Relaxed structures: amorphous Zn56In28Si16 oxide

A learned potential made each cell by melting and quenching, and DFT then relaxed it at 0 K.

A cell of the glass, with its volume free (In12O56Si7Zn24), relaxed in r2SCAN+rVV10:
99
Lattice="10.7764 0 0 0 10.7764 0 0 0 10.7764" pbc="T T T"
O 9.274 6.797 0.011
Zn 10.607 3.649 0.085
O 3.407 9.427 0.067
O 0.861 5.383 0.281
O 5.25 7.639 0.315
Si 3.62 7.843 0.347
Si 1.912 1.567 0.416
O 2.726 3.016 0.439
Zn 9.465 8.801 0.362
O 0.312 1.896 0.521
O 0.246 9.831 0.492
In 7.233 7.112 1.029
Zn 7.828 3.366 1.2
O 6.816 5.078 1.302
O 9.52 4.143 1.592
O 2.7 7.549 1.641
Zn 1.886 9.458 1.661
O 2.214 0.75 1.831
O 5.063 2.334 1.776
Zn 10.469 0.727 1.868
In 10.349 6.041 1.869
O 5.705 10.463 1.88
O 4.25 4.937 2.024
O 7.548 1.65 2.274
O 9.181 7.786 2.28
Si 6.002 1.178 2.446
Zn 3.369 3.3 2.359
Zn 2.987 6.052 2.828
O 9.33 10.318 2.861
O 6.45 7.307 3.166
O 0.642 8.732 3.229
In 5.958 5.172 3.259
O 1.217 5.502 3.306
Si 9.8 8.85 3.355
O 10.261 2.069 3.479
Zn 9.213 3.708 3.516
O 3.326 9.484 3.497
Zn 5.004 8.553 3.614
In 3.297 0.7 3.76
Zn 8.623 1.045 3.867
O 5.414 1.132 3.992
O 7.358 3.82 4
O 2.863 2.724 4.085
O 9.635 5.533 4.078
O 3.826 6.947 4.408
Zn 0.961 2.393 4.63
In 2.107 8.097 4.563
Si 0.341 5.432 4.723
O 9.224 8.554 4.845
Zn 7.365 7.976 4.9
O 1.677 0.641 5.195
O 5.03 4.451 5.321
O 5.832 9.233 5.415
Zn 6.282 0.298 5.584
O 8.044 1.207 5.643
O 0.559 4.053 5.583
O 0.775 6.722 5.607
In 6.782 3.204 5.842
Zn 3.663 3.253 5.907
Zn 4.83 6.287 5.976
O 6.888 6.5 6.053
O 1.467 9.034 6.264
Si 1.735 10.616 6.608
In 10.28 8.135 6.728
O 5.573 1.783 6.802
Zn 9.283 0.363 7.074
Zn 4.752 9.252 7.142
O 3.241 10.594 7.259
O 2.604 2.781 7.371
Si 7.661 5.998 7.4
O 4.162 7.396 7.415
Zn 0.979 3.825 7.514
O 7.524 4.359 7.452
O 9.249 6.389 7.467
O 8.768 9.313 7.478
O 0.484 0.238 7.573
Zn 2.308 7.381 8.027
O 1.592 5.531 8.254
O 8.541 1.437 8.42
Zn 3.426 1.416 8.477
In 6.56 1.219 8.601
O 5.958 9.874 8.601
O 6.945 6.741 8.687
O 0.592 8.144 8.661
Zn 8.568 3.313 8.806
Zn 7.571 8.681 8.79
O 10.322 3.995 8.953
Zn 5.061 6.496 9.067
In 10.533 6.183 9.248
O 4.526 4.641 9.407
Zn 0.843 10.072 9.397
O 2.118 0.788 9.809
O 4.903 1.352 9.827
O 3.142 6.944 9.872
In 2.577 4.884 10.011
O 7.227 2.902 10.185
In 5.444 10.013 10.678
In 5.285 3.347 10.752
O 7.563 8.986 10.756

A cell of the glass, with its volume free (In12O56Si7Zn24), relaxed in r2SCAN+rVV10:
99
Lattice="10.8093 0 0 0 10.8093 0 0 0 10.8093" pbc="T T T"
Si 4.02 4.815 0.14
O 6.647 8.059 0.13
Zn 4.987 1.21 0.271
O 8.064 5.444 0.34
O 10.246 7.143 0.339
O 5.381 5.593 0.527
Si 0.736 8.069 0.62
Zn 8.56 8.86 0.567
O 4.893 9.849 0.734
O 10.64 2.339 0.876
O 2.198 7.482 1.021
O 2.05 0.522 1.062
O 3.11 4.606 1.489
Zn 7.54 0.948 1.732
O 9.033 10.559 1.783
O 7.938 2.883 1.882
O 0.282 8.967 1.909
In 0.128 0.507 1.978
O 4.446 1.662 2.079
In 6.854 6.189 2.076
In 9.859 3.794 2.292
O 8.296 7.894 2.32
O 0.354 5.417 2.465
Zn 9.793 6.734 2.458
Zn 5.281 9.084 2.531
In 2.295 6.156 2.694
Zn 3.023 0.563 2.899
O 6.69 10.433 3.042
In 4.051 3.378 3.096
O 5.783 4.627 3.135
O 8.553 5.292 3.275
O 5.604 7.381 3.346
O 10.39 2.155 3.445
Zn 7.055 3.264 3.594
Zn 1.004 8.827 3.724
In 8.509 9.537 3.656
O 1.246 10.753 3.731
O 4.076 9.999 3.829
O 2.347 7.624 4.216
O 3.321 5.011 4.254
O 2.884 2.05 4.534
In 5.673 0.293 4.727
O 10.152 8.693 4.735
O 8.728 0.507 4.773
Si 9.542 1.886 4.805
O 5.739 2.32 4.751
In 5.189 5.94 4.8
O 8.448 3.068 5.067
Zn 8.513 5.065 5.159
In 3.549 8.832 5.529
In 1.488 0.783 5.606
O 6.548 4.825 5.883
Zn 2.476 5.612 5.935
O 10.662 1.98 6.024
Zn 3.816 2.768 6.013
O 0.627 5.622 5.98
O 8.1 8.847 6.158
Si 9.712 8.904 6.313
O 5.34 9.824 6.344
O 3.968 6.937 6.407
Zn 6.782 2.612 6.525
O 2.703 10.378 6.704
O 9.011 5.509 6.943
O 10.379 10.224 7.027
O 3.243 4.197 7.227
Si 10.51 6.115 7.178
O 4.981 1.993 7.34
O 10.344 7.737 7.258
Zn 6.688 8.821 7.424
Zn 9.608 1.236 7.486
Zn 7.185 5.486 7.565
Zn 4.391 0.171 7.827
O 7.812 1.601 7.78
O 6.264 7.065 8.222
Zn 4.267 6.824 8.366
Zn 4.74 3.526 8.509
Zn 1.924 4.626 8.625
O 0.285 5.673 8.636
O 6.486 4.313 8.962
O 6.027 9.946 9.013
Zn 10.495 9.896 9.013
Zn 7.609 0.335 9.219
O 10.505 1.145 9.257
O 3.647 0.611 9.626
O 3.38 5.552 9.629
O 4.144 8.329 9.641
O 1.335 3.149 9.727
O 8.738 9.637 9.656
O 9.483 3.613 9.765
Zn 6.657 6.285 9.982
Si 10.67 2.534 10.061
Zn 9.821 5.572 10.126
O 1.009 9.021 10.107
Si 5.523 8.99 10.244
O 4.247 3.243 10.429
Zn 2.589 1.989 10.58
In 7.5 3.422 10.569
In 2.866 9.752 10.637
O 6.868 1.416 10.723

A cell of the glass, with its volume free (In12O56Si7Zn24), relaxed in r2SCAN+rVV10:
99
Lattice="10.652 0 0 0 10.652 0 0 0 10.652" pbc="T T T"
O 1.46 1.56 0.049
O 10.442 7.207 0.017
O 2.305 9.576 0.226
O 9.819 4.285 0.341
In 6.406 9.703 0.292
Zn 0.711 5.44 0.432
Zn 5.891 6.092 0.49
O 7.075 2.928 0.582
O 4.222 2.411 0.833
O 3.071 6.706 0.87
O 4.737 10.464 1.122
Zn 3.778 8.526 1.198
O 9.389 1.145 1.279
O 5.734 7.881 1.256
Zn 2.363 2.594 1.5
In 8.95 3.122 1.698
O 2.078 4.488 1.685
O 4.873 4.959 1.777
O 7.861 9.649 1.776
Zn 9.96 7.659 1.901
Si 3.332 5.513 1.972
Zn 1.529 10.197 1.991
In 5.701 3.09 2.185
O 8.318 6.581 2.3
Si 9.066 10.609 2.339
O 10.353 9.601 2.405
O 2.251 1.159 2.789
O 3.026 9.181 2.93
Zn 4.245 0.131 3.014
O 0.604 6.775 3.03
O 7.558 3.999 3.097
In 6.845 8.234 3.071
O 10.241 3.176 3.414
Si 7.816 5.597 3.501
O 3.354 6.009 3.519
O 8.511 0.722 3.684
O 4.959 1.838 3.683
O 6.416 6.329 3.921
Zn 1.151 2.009 4.065
In 2.172 7.713 4.061
O 5.816 9.772 4.072
In 0.3 5.085 4.17
Zn 8.696 2.496 4.435
O 1.89 3.808 4.59
O 8.901 5.56 4.724
O 8.317 8.488 4.731
O 5.673 3.828 5.12
Si 4.999 2.389 5.227
In 4.859 5.746 5.188
Zn 7.516 10.318 5.151
O 1.011 9.017 5.323
O 3.787 7.588 5.527
Zn 4.603 9.331 5.498
Zn 10.073 7.839 5.618
O 0.749 1.019 5.69
O 0.757 6.322 5.899
O 3.529 2.48 5.97
Si 2.499 3.751 6.091
O 5.713 1.273 6.185
O 8.65 3.056 6.2
Zn 7.448 7.716 6.304
Si 1.454 10.289 6.257
O 3.099 10.35 6.283
Zn 8.196 4.902 6.506
O 3.331 5.067 6.565
O 8.488 0.42 6.7
O 6.583 6.019 6.652
Zn 2.58 7.014 6.843
O 6.078 9.043 6.812
Zn 10.133 1.916 6.913
O 1.246 3.46 7.09
Zn 7.313 1.857 7.177
O 9.12 8.02 7.391
Zn 4.179 0.792 7.492
Zn 0.575 5.507 7.807
O 0.852 10.129 7.765
Zn 9.322 9.914 7.904
O 9.319 5.328 8.099
Zn 5.867 5.878 8.387
Si 5.653 8.862 8.372
O 6.794 3.139 8.45
O 1.774 7.217 8.494
O 4.727 7.563 8.621
O 9.999 2.273 8.844
O 3.55 1.958 8.876
O 5.037 10.267 8.946
In 1.552 2.828 9.085
In 8.792 7.17 9.305
O 7.08 8.712 9.258
In 8.489 3.89 9.442
O 1.592 4.839 9.437
In 0.966 8.794 9.538
O 4.707 5.054 9.647
Zn 3.119 6.169 9.552
In 5.191 3.049 9.764
O 9.742 9.733 9.773
O 7.324 5.81 9.865
Zn 10.294 0.876 10.219
Zn 3.418 0.595 10.464

A cell of the glass, with its volume free (In12O57Si7Zn25), relaxed in r2SCAN+rVV10:
101
Lattice="10.7366 0 0 0 10.7366 0 0 0 10.7366" pbc="T T T"
Si 4.372 0.405 0.237
O 5.686 1.302 0.448
O 3.014 1.272 0.507
Zn 4.907 8.115 0.481
O 9.006 0.373 0.858
Zn 8.668 6.359 1.009
O 1.11 3.418 1.152
O 4.393 9.866 1.241
Zn 0.616 8.317 1.309
O 4.227 3.857 1.454
Zn 0.942 5.309 1.46
O 1.955 6.891 1.462
In 9.949 2.127 1.647
O 7.598 2.557 1.852
O 5.487 7.04 2.05
O 9.458 7.979 1.967
In 2.673 2.492 2.244
Zn 5.678 2.512 2.165
Zn 8.552 9.716 2.338
O 1.005 1.1 2.397
O 8.291 5.401 2.549
Zn 4.889 5.269 2.578
O 1.381 9.239 2.856
Zn 4.739 10.343 3.139
O 4.293 1.537 3.21
O 6.612 9.233 3.177
Si 5.671 7.902 3.448
O 0.478 5.695 3.475
In 2.174 7.318 3.467
Si 0.826 10.628 3.48
O 9.794 2.75 3.584
In 7.882 3.662 3.673
O 9.923 10.475 3.708
O 5.871 4.097 3.8
In 9.344 6.653 3.76
O 4.119 8.394 3.844
O 3.454 5.72 3.976
O 2.403 3.294 4.254
O 6.24 7.025 4.717
O 1.659 0.274 4.852
In 0.138 3.967 4.853
Zn 9.359 1.087 4.979
Si 2.987 4.629 5.056
In 3.495 1.638 5.248
O 4.615 10.567 5.176
O 7.631 1.946 5.279
O 9.009 4.908 5.348
Zn 5.86 5.187 5.441
O 8.935 7.82 5.357
O 1.579 8.007 5.432
Zn 6.29 0.707 5.893
O 1.633 4.977 5.948
In 3.284 9.153 5.884
Zn 7.12 8.226 6.016
Zn 10.476 8.72 6.1
O 4.129 4.385 6.16
O 10.267 2.455 6.269
O 9.858 10.45 6.582
O 5.003 1.773 6.878
O 2.322 2.22 6.932
Zn 8.957 6.198 6.874
Zn 1.453 6.7 6.86
In 8.376 3.088 7.035
O 6.765 4.485 6.988
O 6.752 9.875 6.96
In 0.755 0.882 7.117
O 4.363 7.936 7.388
O 10.502 7.237 7.541
O 2.348 10.15 7.493
Zn 5.352 3.39 7.809
Zn 2.381 4.13 7.77
O 7.424 7.265 7.77
Zn 8.398 10.506 7.862
Zn 3.609 1.277 8.135
O 2.591 6.086 8.23
Zn 5.341 9.489 8.272
O 9.025 4.709 8.395
O 8.06 1.541 8.485
Si 3.892 6.948 8.666
O 0.726 3.907 8.941
Zn 6.947 5.36 8.853
O 3.491 3.15 9.123
O 8.848 9.037 9.214
O 0.628 0.84 9.262
O 4.993 5.912 9.26
Si 7.582 7.995 9.254
Zn 2.3 9.471 9.312
Zn 10.542 7.435 9.415
O 4.187 10.663 9.398
O 6.338 3.624 9.597
Si 10.068 4.39 9.613
O 6.261 8.744 9.811
O 3.496 7.992 9.855
In 1.681 2.42 10.066
O 7.8 6.672 10.155
O 0.678 8.933 10.238
Zn 10.104 10.403 10.19
Zn 4.628 4.216 10.357
In 7.518 2.095 10.452
O 10.355 5.755 10.536
O 9.439 3.219 10.573

A cell of the glass, with its volume free (In12O56Si7Zn24), relaxed in r2SCAN+rVV10:
99
Lattice="10.7573 0 0 0 10.7573 0 0 0 10.7573" pbc="T T T"
Zn 0.562 9.262 0.112
O 7.34 5.634 0.161
O 5.338 7.471 0.408
O 4.275 1.246 0.507
Zn 6.829 8.766 0.638
Si 5.799 5.927 0.675
In 9.142 6.816 0.775
O 2.454 9.12 0.765
O 6.928 2.941 1.121
O 2.63 6.255 1.247
Zn 3.147 10.755 1.321
O 10.008 2.074 1.399
Si 2.285 4.69 1.405
In 6.281 1.028 1.529
Zn 9.966 3.973 1.496
O 10.527 8.231 1.517
O 3.493 3.724 1.882
O 5.746 5.664 2.303
Zn 2.298 7.867 2.296
O 8.294 0.406 2.408
O 0.998 4.432 2.373
O 7.781 8.015 2.383
O 9.141 5.461 2.455
O 5.625 10.206 2.658
Si 9.31 1.595 2.796
O 2.83 0.806 3.019
In 6.904 3.973 2.972
Zn 10.157 8.663 3.307
Zn 3.666 2.54 3.38
O 8.674 2.915 3.54
O 3.813 8.271 3.548
O 5.72 2.276 3.624
In 0.163 5.716 3.742
Zn 8.012 6.584 3.737
O 1.047 7.606 3.742
In 7.345 9.681 3.721
O 10.473 1.267 3.925
Zn 4.09 10.194 3.903
In 5.22 6.814 4.143
Zn 1.365 0.485 4.23
O 6.747 5.289 4.673
O 3.373 5.902 4.672
O 9.242 9.407 4.762
O 9.518 6.555 4.995
O 7.374 0.692 5.107
Si 6.022 1.581 5.127
O 6.679 8.158 5.1
O 3.193 3.171 5.153
Zn 9.96 2.649 5.26
In 2.425 7.919 5.266
O 2.266 10.039 5.29
O 4.731 0.623 5.411
O 1.123 4.831 5.431
Si 2.758 4.687 5.562
Zn 8.542 7.992 6.05
Zn 8.977 0.072 6.128
O 6.068 2.785 6.238
O 9.264 3.999 6.334
Zn 7.263 4.532 6.404
O 4.085 8.242 6.495
O 10.199 1.366 6.828
In 10.443 5.754 6.879
O 1.157 7.432 6.887
In 3.579 10.308 6.965
O 3.456 4.825 7.055
Zn 6.042 8.607 7.077
In 4.174 2.841 7.219
O 8.203 9.67 7.509
O 9.013 7.036 7.642
O 2.798 1.389 7.764
Zn 4.213 6.527 7.753
O 6.066 6.818 7.781
Zn 9.129 2.938 7.99
O 5.409 10.289 8.06
O 1.91 9.657 8.183
In 0.866 0.839 8.287
O 7.676 4.483 8.306
O 0.882 4.981 8.338
Si 1.569 8.049 8.348
Zn 7.342 0.046 8.796
Zn 9.395 8.701 8.772
Zn 7.564 6.44 8.893
O 2.886 7.292 8.941
O 5.032 2.555 9.1
O 8.044 1.84 9.236
O 0.021 2.704 9.32
O 0.342 7.935 9.398
Zn 4.942 0.571 9.587
Si 0.566 4.236 9.687
O 10.48 10.637 9.781
In 6.761 3.561 9.87
O 8.193 8.026 10.143
Zn 9.505 1.402 10.437
O 4.969 4.875 10.51
O 1.933 4.038 10.649
O 10.198 4.985 10.619
O 6.615 10.533 10.617
Zn 3.966 3.158 10.728
Zn 3.48 7.563 10.697

A cell of the glass, with its volume free (In12O56Si7Zn24), relaxed in r2SCAN+rVV10:
99
Lattice="10.7028 0 0 0 10.7028 0 0 0 10.7028" pbc="T T T"
Zn 0.167 1.15 0.249
In 7.105 3.27 0.177
O 9.72 8.389 0.257
O 3.172 9.686 0.277
In 0.617 4.112 0.386
O 5.178 4.2 0.381
Zn 5.786 6.089 0.402
Si 7.65 10.641 0.703
O 2.623 4.909 0.921
In 4.309 0.691 0.975
Zn 3.071 6.874 1.056
O 6.53 1.106 1.16
O 3.275 2.409 1.271
Si 3.863 3.924 1.348
In 8.584 6.9 1.406
O 1.296 7.571 1.646
O 0.081 2.59 1.672
O 0.956 10.68 1.746
O 10.043 5.391 1.841
Zn 10.293 9.358 1.922
O 8.501 10.355 2.05
O 7.554 3.488 2.192
O 6.649 6.483 2.16
Zn 2.331 9.203 2.36
Zn 9.452 3.664 2.65
Zn 1.498 1.556 2.671
O 3.77 7.676 2.689
O 3.67 10.632 2.823
O 4.43 4.239 2.857
Zn 7.107 1.787 3.031
Zn 0.323 6.665 3.127
O 9.382 7.949 3.083
Zn 6.283 4.868 3.224
Zn 5.643 7.725 3.296
O 6.075 9.624 3.28
Si 4.87 10.528 3.93
In 8.168 9.654 4.004
O 5.363 1.396 4.052
O 2.241 2.415 4.124
Zn 4.062 2.867 4.211
O 1.648 8.716 4.284
O 9.964 3.39 4.482
O 7.858 1.034 4.608
O 1.374 5.774 4.557
In 3.135 6.973 4.553
O 10.162 10.319 4.616
O 5.152 6.581 4.826
O 6.941 4.234 4.876
In 1.218 3.751 5.249
Si 0.513 9.287 5.322
O 4.442 9.821 5.326
O 7.416 8.851 5.714
In 9.582 1.373 5.751
Zn 6.518 2.186 5.832
In 8.757 4.438 5.835
O 10.439 7.978 5.938
O 4.715 3.378 5.963
Zn 6.002 5.533 6.17
Zn 0.928 6.549 6.539
Zn 8.595 7.666 6.526
Zn 3.004 9.482 6.514
O 1.231 10.151 6.505
O 2.72 7.388 6.628
O 0.552 2.307 6.666
Zn 5.98 9.623 6.689
O 8.233 2.685 6.803
O 10.444 5.08 7.029
O 7.784 5.89 7.035
O 2.411 4.286 7.06
O 5.791 0.817 7.195
Si 3.967 3.866 7.315
O 9.51 0.437 7.782
O 4.762 5.234 7.788
Zn 0.85 0.891 7.931
Zn 0.795 3.742 8.148
O 5.666 8.291 8.135
O 4.098 2.628 8.375
In 3.848 7.055 8.352
O 8.972 7.812 8.436
O 3.355 9.691 8.389
Si 5.346 1.571 8.565
Zn 8.589 2.022 8.626
In 9.032 5.521 8.811
O 6.642 2.391 9.087
Zn 7.179 7.816 9.206
In 9.611 9.611 9.186
O 1.951 7.845 9.419
O 0.941 10.337 9.519
O 0.845 2.487 9.604
O 0.287 5.539 9.644
Si 2.317 9.428 9.598
O 4.946 0.541 9.736
O 8.877 3.644 9.816
Zn 5.037 9.263 9.809
O 7.587 6.22 10.296
O 8.82 0.576 10.406
O 4.46 7.227 10.375
Zn 0.536 7.199 10.579
O 6.923 9.37 10.664
